Relaxed surfaces of Zr2Ni2Sn (P4/mbm)

Miller indices refer to the conventional cell with roughly a = 7.1 Å, c = 3.4 Å. A slab's termination, or an adsorbate's site, needn't be the most stable one. Unless it was free, the lattice is the bulk crystal's, which may come from another functional.

A (201) slab (20 Ni, 10 Sn and 20 Zr atoms), relaxed in r2SCAN with the first 14 atoms held:
50
Lattice="7.0759 0 0 0 9.8286 0 0 0 26.0476" pbc="T T F"
Ni 2.655 4.099 11.181
Ni 0.883 9.013 11.181
Ni 6.193 2.823 12.411
Ni 4.421 7.737 12.411
Zr 5.878 0.142 12.627
Zr 4.736 5.056 12.627
Sn 3.538 2.187 13.024
Sn 0 7.102 13.024
Zr 1.198 4.233 13.42
Zr 2.34 9.147 13.42
Ni 0.883 1.552 13.637
Ni 2.655 6.466 13.637
Ni 4.421 0.276 14.866
Ni 6.193 5.19 14.866
Ni 4.517 2.943 7.719
Ni 6.097 7.857 7.719
Zr 4.742 0.282 7.878
Sn 0.042 2.252 7.931
Zr 5.872 5.196 7.878
Sn 3.496 7.166 7.931
Ni 2.613 1.702 8.647
Zr 2.3 4.348 8.553
Ni 0.925 6.616 8.647
Zr 1.238 9.262 8.553
Ni 6.203 0.423 9.916
Ni 4.411 5.338 9.916
Zr 4.712 2.655 10.18
Zr 5.902 7.57 10.18
Sn 7.074 4.706 10.608
Sn 3.54 9.62 10.608
Zr 1.202 1.861 10.944
Zr 2.336 6.775 10.944
Zr 5.874 2.514 15.103
Zr 4.74 7.428 15.103
Sn 3.536 4.583 15.439
Sn 0.002 9.497 15.439
Zr 2.364 1.719 15.868
Zr 1.174 6.634 15.868
Ni 0.873 3.951 16.132
Ni 2.665 8.866 16.132
Ni 4.463 2.673 17.401
Ni 6.151 7.587 17.401
Zr 4.776 0.027 17.494
Zr 5.838 4.941 17.494
Sn 7.034 2.123 18.116
Sn 3.58 7.037 18.116
Zr 2.334 4.093 18.17
Zr 1.204 9.007 18.17
Ni 2.559 1.432 18.329
Ni 0.979 6.346 18.329

A (110) slab (12 Ni, 6 Sn and 12 Zr atoms), relaxed in r2SCAN with the first 10 atoms held:
30
Lattice="3.4107 0 0 0 10.0068 0 0 0 29.2022" pbc="T T F"
Sn 0 0 12.503
Sn 0 5.003 12.503
Zr 1.705 7.505 13.311
Ni 0 2.502 13.756
Zr 1.705 0.808 15.005
Zr 1.705 4.195 15.005
Ni 0 6.256 15.005
Ni 0 8.754 15.005
Ni 0 2.502 16.254
Zr 1.705 7.505 16.699
Sn 0 5.011 7.583
Sn 0 9.999 7.583
Zr 1.705 2.502 8.336
Ni 0 7.505 8.697
Ni 0 1.283 9.998
Ni 0 3.72 9.998
Zr 1.705 5.834 10.002
Zr 1.705 9.176 10.002
Ni 0 7.505 11.227
Zr 1.705 2.502 11.713
Sn 0 5.006 17.513
Sn 0 10.005 17.513
Zr 1.705 2.502 18.277
Ni 0 7.505 18.755
Zr 1.705 5.836 20.004
Zr 1.705 9.174 20.004
Ni 0 1.245 20.076
Ni 0 3.758 20.076
Ni 0 7.505 21.203
Zr 1.705 2.502 21.426

A (100) slab (8 Ni, 4 Sn and 8 Zr atoms), relaxed in r2SCAN:
20
Lattice="3.4107 0 0 0 7.0759 0 0 0 28.0091" pbc="T T F"
Zr 1.705 5.93 7.71
Ni 0 0.864 7.896
Sn 0 3.498 8.556
Ni 0 6.171 9.571
Zr 1.705 1.227 9.907
Zr 1.705 4.714 11.029
Ni 0 2.663 11.347
Sn 0 7.073 12.237
Ni 0 4.428 13.114
Zr 1.705 2.352 13.429
Zr 1.705 5.89 14.581
Ni 0 0.89 14.895
Sn 0 3.535 15.772
Ni 0 6.201 16.662
Zr 1.705 1.176 16.98
Zr 1.705 4.765 18.102
Ni 0 2.633 18.438
Sn 0 7.036 19.453
Ni 0 4.402 20.113
Zr 1.705 2.392 20.299

A (211) slab (20 Ni, 10 Sn and 20 Zr atoms), relaxed in r2SCAN with the first 17 atoms held:
50
Lattice="7.855 0 0 -2.9619 9.3716 0 0 0 25.8316" pbc="T T F"
Zr 3.525 1.451 10.998
Zr -0.113 4.592 10.962
Sn 0.225 7.708 10.98
Ni 0.911 2.104 11.269
Ni 2.617 9.13 11.271
Zr 3.074 6.462 11.372
Sn 4.893 4.029 12.14
Zr 6.712 1.596 12.907
Ni 1.02 5.954 13.01
Ni 4.207 8.3 13.008
Sn 1.706 0.351 13.299
Zr 2.044 3.466 13.317
Zr -1.594 6.607 13.281
Ni 4.098 1.773 13.591
Ni -0.57 4.118 13.589
Zr 1.593 8.477 13.692
Sn 3.412 6.044 14.459
Sn 4.868 9.355 7.561
Zr -1.101 7.009 8.376
Sn 1.801 5.639 8.467
Ni 3.945 1.858 8.629
Ni -0.669 4.432 8.559
Zr 1.384 2.546 8.698
Zr 2.074 8.728 8.785
Ni 2.344 0.068 8.905
Ni 4.138 7.059 8.87
Zr 4.543 4.421 9.107
Sn 6.404 1.978 9.673
Ni 5.72 6.252 10.617
Zr -2.639 8.92 10.607
Ni 2.491 3.937 10.654
Zr 5.198 3.608 15.239
Ni 5.696 0.928 15.314
Ni -0.503 8.006 15.404
Sn 0.218 2.387 15.541
Zr 0.542 5.532 15.599
Zr 4.736 8.619 15.613
Ni 5.8 6.118 15.915
Ni 2.53 3.86 15.992
Zr 3.112 1.163 16.054
Sn 1.845 8.138 17.045
Ni 1.006 0.632 17.53
Zr 3.746 5.698 17.489
Ni 4.197 3.08 17.639
Zr 6.237 1.396 17.757
Zr -0.989 7.48 17.866
Ni 1.122 5.616 18
Ni 4.322 8.261 18.04
Zr 1.51 3.057 18.17
Sn -1.351 4.459 18.185

A (111) slab (32 Ni, 16 Sn and 32 Zr atoms), relaxed in r2SCAN with the first 28 atoms held:
80
Lattice="7.855 0 0 -2.9619 15.4283 0 0 0 26.2729" pbc="T T F"
Sn 4.893 2.447 11.727
Zr 3.074 4.999 11.727
Sn 0.225 6.304 11.727
Zr 5.231 7.61 11.727
Sn 3.412 10.162 11.727
Zr 1.593 12.713 11.727
Sn -1.256 14.019 11.727
Zr 3.75 15.324 11.727
Ni 2.617 7.574 12.433
Ni 1.136 15.288 12.433
Zr 2.044 1.556 12.681
Zr 0.563 9.27 12.681
Ni 7.285 2.097 13.136
Ni 1.02 4.022 13.136
Ni 5.804 9.811 13.136
Ni -0.461 11.736 13.136
Zr 6.261 4.562 13.592
Zr 4.78 12.277 13.592
Ni 4.207 6.259 13.84
Ni 2.726 13.973 13.84
Zr 5.231 1.12 14.546
Sn 3.412 3.671 14.546
Zr 1.593 6.223 14.546
Sn -1.256 7.528 14.546
Zr 3.75 8.834 14.546
Sn 1.931 11.385 14.546
Zr 0.112 13.937 14.546
Sn -2.737 15.242 14.546
Ni 3.983 1.511 7.66
Ni -0.483 15.106 7.661
Zr 1.412 2.096 8.189
Zr -0.177 9.857 8.253
Ni -0.74 3.855 8.442
Ni -2.178 11.533 8.44
Sn 6.433 1.107 8.638
Sn 0.382 12.771 8.609
Sn 1.767 5.117 8.715
Sn 4.862 8.829 8.672
Zr 4.487 3.657 8.969
Zr -1.097 6.425 9.004
Zr 3.079 11.407 9.008
Zr -2.487 14.159 8.973
Ni 4.117 6.317 9.551
Ni 2.667 14.035 9.56
Zr 3.578 0.294 9.829
Zr 2.108 7.995 9.887
Ni 0.892 0.909 10.409
Ni 2.448 2.834 10.409
Ni -0.581 8.6 10.361
Ni 1.017 10.494 10.351
Zr -0.154 3.344 10.788
Zr -1.602 11.086 10.807
Ni 5.696 5.043 10.948
Ni 4.203 12.739 10.969
Ni 2.621 1.093 15.304
Ni 1.129 8.79 15.325
Zr 0.572 2.747 15.466
Zr -0.876 10.489 15.484
Ni 5.808 3.338 15.922
Ni -0.449 5.233 15.912
Ni 4.377 10.999 15.864
Ni -1.923 12.924 15.864
Zr 4.716 5.837 16.386
Zr 3.246 13.539 16.444
Ni 2.707 7.516 16.722
Ni 1.195 15.226 16.713
Zr 3.746 2.426 17.265
Zr 0.066 7.407 17.269
Zr 2.337 10.176 17.304
Zr -1.505 15.101 17.3
Sn 1.962 5.004 17.601
Sn 5.057 8.715 17.558
Sn 0.392 12.726 17.635
Sn 6.442 1.062 17.664
Ni 1.147 2.3 17.833
Ni -0.291 9.978 17.831
Zr 7.001 3.976 18.02
Zr 5.412 11.737 18.084
Ni 2.841 12.321 18.613
Ni 4.346 14.155 18.612
